Relaxed point defects in ZrGaCo (Imma)

Each is one defect in a periodic cell, named by the atoms that it adds and removes. Nearby atoms may have rearranged, and its site needn't be the most stable one. Unless it was free, the lattice is the bulk crystal's, which may come from another functional.

One Zr vacancy (Co32Ga32Zr31, net moment 0.4 μB), relaxed in r2SCAN:
95
Lattice="0 10.0418 -7.1614 10.3241 0 7.1614 20.6481 -20.0836 14.3229" pbc="T T T"
Co 2.573 5.026 -3.58
Zr 5.165 6.277 -2.677
Ga 1.291 3.763 -1.793
Ga 3.88 3.766 -1.792
Ga 6.469 3.769 -1.782
Ga 6.445 8.788 -1.796
Zr 7.74 6.299 -0.886
Co 5.201 2.507 -0.019
Co 10.332 2.563 0.029
Co 5.173 5.018 0.004
Co 10.328 5.068 0.028
Co 10.329 7.566 0.028
Zr 7.753 -1.253 0.895
Zr 2.555 -1.246 0.922
Zr 7.753 3.764 0.895
Ga 3.897 1.255 1.743
Ga 6.472 1.255 1.756
Ga 9.041 1.255 1.777
Ga 11.609 1.255 1.773
Ga 11.607 6.318 1.817
Zr 5.174 -1.25 2.655
Zr 10.324 -1.266 2.669
Zr 10.324 3.776 2.669
Co 7.737 -2.518 3.584
Co 12.897 -2.516 3.582
Co 7.738 -0.002 3.565
Co 12.901 -0.003 3.565
Co 7.738 2.513 3.565
Co 12.901 2.514 3.565
Zr 10.319 -3.774 4.493
Zr 15.489 -3.767 4.485
Zr 10.317 1.255 4.49
Zr 15.52 1.255 4.53
Ga 14.179 -6.28 5.364
Ga 16.769 -6.277 5.365
Ga 9.043 -6.235 5.405
Ga 11.61 -6.223 5.407
Ga 9.032 -1.251 5.37
Ga 11.616 -1.252 5.369
Ga 14.204 -1.256 5.37
Ga 16.794 -1.258 5.379
Zr 18.306 1.255 6.101
Zr 12.918 1.255 6.212
Zr 18.064 -3.788 6.275
Zr 12.914 -3.743 6.267
Co 15.458 -7.533 7.14
Co 15.525 0.004 7.143
Co 20.652 -10.038 7.174
Co 20.652 -7.535 7.174
Co 20.654 -5.056 7.189
Co 15.485 -5.033 7.166
Co 20.652 -2.557 7.189
Co 15.497 -2.507 7.165
Co 20.656 -0.052 7.19
Zr 12.906 -11.291 8.053
Zr 18.097 -11.281 8.077
Zr 12.906 -6.282 8.053
Zr 18.097 -6.292 8.077
Ga 14.174 -8.787 8.915
Ga 16.752 -8.787 8.907
Ga 19.322 -8.787 8.939
Ga 21.978 -8.787 8.926
Ga 14.195 -3.764 8.957
Ga 16.781 -3.774 8.955
Ga 19.366 -3.814 8.983
Ga 21.931 -3.808 8.979
Zr 15.474 -11.282 9.824
Zr 15.474 -6.291 9.824
Zr 20.651 -11.105 9.993
Zr 20.651 -6.468 9.993
Co 18.061 -15.055 10.746
Co 23.224 -12.539 10.749
Co 18.02 -10.043 10.721
Co 23.255 -10.039 10.718
Co 18.02 -7.53 10.721
Co 23.255 -7.534 10.718
Co 23.224 -5.034 10.749
Co 18.056 -12.526 10.75
Co 18.056 -5.047 10.75
Zr 20.643 -13.799 11.654
Zr 25.777 -8.787 11.671
Ga 19.356 -16.322 12.531
Ga 24.503 -11.294 12.526
Ga 21.934 -11.35 12.568
Ga 19.367 -11.338 12.567
Zr 22.976 -8.787 13.239
Zr 23.238 -13.83 13.428
Zr 28.376 -8.787 13.377
Co 25.809 -12.54 14.327
Co 25.782 -10.04 14.302
Zr 23.204 -16.327 15.245
Ga 24.519 -13.809 16.118
Ga 27.105 -13.799 16.116
Ga 29.691 -13.759 16.145
Zr 25.822 -16.323 16.977
